Relaxed structures from a DFT study of atomic O adsorbed on bare Ru(0001)

They can include metastable forms and reference structures, such as a clean host or a free molecule. Learned potentials proposed many of the starting structures, and made any amorphous part.

A slab (ORu64), relaxed in rev-vdW-DF2 with the first 32 atoms held:
65
Lattice="10.8452 0 0 -5.4226 9.3922 0 0 0 23.1219" pbc="T T F"
Ru 0 1.565 5.027
Ru 2.711 1.565 5.027
Ru 5.423 1.565 5.027
Ru 8.134 1.565 5.027
Ru -1.356 3.914 5.027
Ru 1.356 3.914 5.027
Ru 4.066 3.914 5.027
Ru 6.779 3.914 5.027
Ru -2.711 6.262 5.027
Ru 0 6.262 5.027
Ru 2.711 6.262 5.027
Ru 5.423 6.262 5.027
Ru -4.066 8.609 5.027
Ru -1.356 8.609 5.027
Ru 1.356 8.609 5.027
Ru 4.066 8.609 5.027
Ru 1.356 0.783 7.164
Ru 4.066 0.783 7.164
Ru 6.779 0.783 7.164
Ru 9.49 0.783 7.164
Ru 0 3.131 7.164
Ru 2.711 3.131 7.164
Ru 5.423 3.131 7.164
Ru 8.134 3.131 7.164
Ru -1.356 5.479 7.164
Ru 1.356 5.479 7.164
Ru 4.066 5.479 7.164
Ru 6.779 5.479 7.164
Ru -2.711 7.827 7.164
Ru 0 7.827 7.164
Ru 2.711 7.827 7.164
Ru 5.423 7.827 7.164
Ru -0.004 1.568 9.293
Ru 2.729 1.56 9.31
Ru 5.416 1.561 9.306
Ru 8.148 1.566 9.294
Ru -1.348 3.901 9.294
Ru 1.363 3.908 9.296
Ru 4.072 3.912 9.293
Ru 6.784 3.91 9.295
Ru -2.71 6.27 9.306
Ru 0.006 6.269 9.311
Ru 2.719 6.258 9.293
Ru 5.426 6.258 9.293
Ru -4.054 8.596 9.309
Ru -1.349 8.606 9.253
Ru 1.353 8.601 9.311
Ru 4.075 8.607 9.296
Ru 1.31 0.808 11.348
Ru 6.832 0.813 11.351
Ru 9.49 0.766 11.357
Ru 4.068 0.877 11.425
Ru 0.014 3.139 11.357
Ru 2.727 3.11 11.361
Ru 5.413 3.113 11.359
Ru 8.128 3.135 11.354
Ru -1.354 5.418 11.351
Ru 1.345 5.496 11.359
Ru 4.071 5.476 11.355
Ru 6.79 5.496 11.359
Ru -2.793 7.779 11.425
Ru 0.081 7.78 11.422
Ru 2.691 7.828 11.359
Ru 5.448 7.824 11.361
O -1.353 8.608 12.529

A slab (ORu64), relaxed in vdW-DF2 with the first 32 atoms held:
65
Lattice="11.1785 0 0 -5.5893 9.6809 0 0 0 23.8326" pbc="T T F"
Ru 0 1.613 5.181
Ru 2.795 1.613 5.181
Ru 5.589 1.613 5.181
Ru 8.384 1.613 5.181
Ru -1.398 4.034 5.181
Ru 1.398 4.034 5.181
Ru 4.191 4.034 5.181
Ru 6.987 4.034 5.181
Ru -2.795 6.455 5.181
Ru 0 6.455 5.181
Ru 2.795 6.455 5.181
Ru 5.589 6.455 5.181
Ru -4.191 8.874 5.181
Ru -1.398 8.874 5.181
Ru 1.398 8.874 5.181
Ru 4.191 8.874 5.181
Ru 1.398 0.807 7.384
Ru 4.191 0.807 7.384
Ru 6.987 0.807 7.384
Ru 9.782 0.807 7.384
Ru 0 3.227 7.384
Ru 2.795 3.227 7.384
Ru 5.589 3.227 7.384
Ru 8.384 3.227 7.384
Ru -1.398 5.647 7.384
Ru 1.398 5.647 7.384
Ru 4.191 5.647 7.384
Ru 6.987 5.647 7.384
Ru -2.795 8.068 7.384
Ru 0 8.068 7.384
Ru 2.795 8.068 7.384
Ru 5.589 8.068 7.384
Ru -1.391 8.871 9.526
Ru -0.007 1.618 9.577
Ru 2.815 1.608 9.598
Ru 5.579 1.608 9.595
Ru 8.399 1.615 9.579
Ru -1.39 4.02 9.579
Ru 1.404 4.029 9.582
Ru 4.196 4.033 9.578
Ru 6.992 4.031 9.58
Ru -2.795 6.466 9.595
Ru 0.005 6.465 9.6
Ru 2.802 6.45 9.578
Ru 5.592 6.451 9.578
Ru -4.177 8.859 9.597
Ru 1.391 8.864 9.6
Ru 4.199 8.871 9.582
Ru 1.341 0.839 11.694
Ru 7.048 0.844 11.697
Ru 9.782 0.787 11.703
Ru 0.017 3.237 11.703
Ru 2.812 3.203 11.71
Ru 5.578 3.206 11.707
Ru 8.375 3.233 11.701
Ru -1.397 5.576 11.697
Ru 4.195 5.645 11.701
Ru 1.385 5.669 11.707
Ru 6.999 5.667 11.707
Ru 2.77 8.069 11.707
Ru 5.618 8.065 11.71
Ru 4.192 0.927 11.784
Ru -2.899 8.008 11.784
Ru 0.103 8.008 11.781
O -1.394 8.873 12.858

A slab (ORu64), relaxed in RPBE with the first 32 atoms held:
65
Lattice="10.939 0 0 -5.4695 9.4735 0 0 0 23.322" pbc="T T F"
Ru 0 1.579 5.07
Ru 2.735 1.579 5.07
Ru 5.47 1.579 5.07
Ru 8.204 1.579 5.07
Ru -1.368 3.947 5.07
Ru 1.368 3.947 5.07
Ru 4.102 3.947 5.07
Ru 6.837 3.947 5.07
Ru -2.735 6.316 5.07
Ru 0 6.316 5.07
Ru 2.735 6.316 5.07
Ru 5.469 6.316 5.07
Ru -4.102 8.684 5.07
Ru -1.368 8.684 5.07
Ru 1.368 8.684 5.07
Ru 4.102 8.684 5.07
Ru 1.368 0.79 7.226
Ru 4.102 0.79 7.226
Ru 6.837 0.79 7.226
Ru 9.572 0.79 7.226
Ru 0 3.158 7.226
Ru 2.735 3.158 7.226
Ru 5.469 3.158 7.226
Ru 8.204 3.158 7.226
Ru -1.368 5.526 7.226
Ru 1.368 5.526 7.226
Ru 4.102 5.526 7.226
Ru 6.837 5.526 7.226
Ru -2.735 7.895 7.226
Ru 0 7.895 7.226
Ru 2.735 7.895 7.226
Ru 5.47 7.895 7.226
Ru -1.36 8.68 9.328
Ru -0.005 1.582 9.374
Ru 2.755 1.573 9.391
Ru 5.463 1.574 9.388
Ru 8.221 1.58 9.375
Ru -1.359 3.933 9.375
Ru 1.375 3.942 9.377
Ru 4.107 3.945 9.373
Ru 6.844 3.943 9.376
Ru -2.733 6.324 9.388
Ru 0.007 6.324 9.393
Ru 2.743 6.311 9.374
Ru 5.474 6.312 9.373
Ru -4.087 8.669 9.39
Ru 1.365 8.674 9.393
Ru 4.11 8.681 9.377
Ru 1.319 0.817 11.441
Ru 6.894 0.821 11.444
Ru 8.199 3.161 11.448
Ru -1.365 5.461 11.444
Ru 4.107 5.523 11.448
Ru 9.573 0.774 11.451
Ru 4.104 0.883 11.522
Ru 2.753 3.135 11.454
Ru 5.458 3.137 11.453
Ru 0.014 3.166 11.451
Ru 1.357 5.547 11.452
Ru 6.85 5.546 11.453
Ru -2.815 7.847 11.522
Ru 0.081 7.848 11.52
Ru 2.712 7.895 11.452
Ru 5.498 7.891 11.454
O -1.364 8.682 12.64
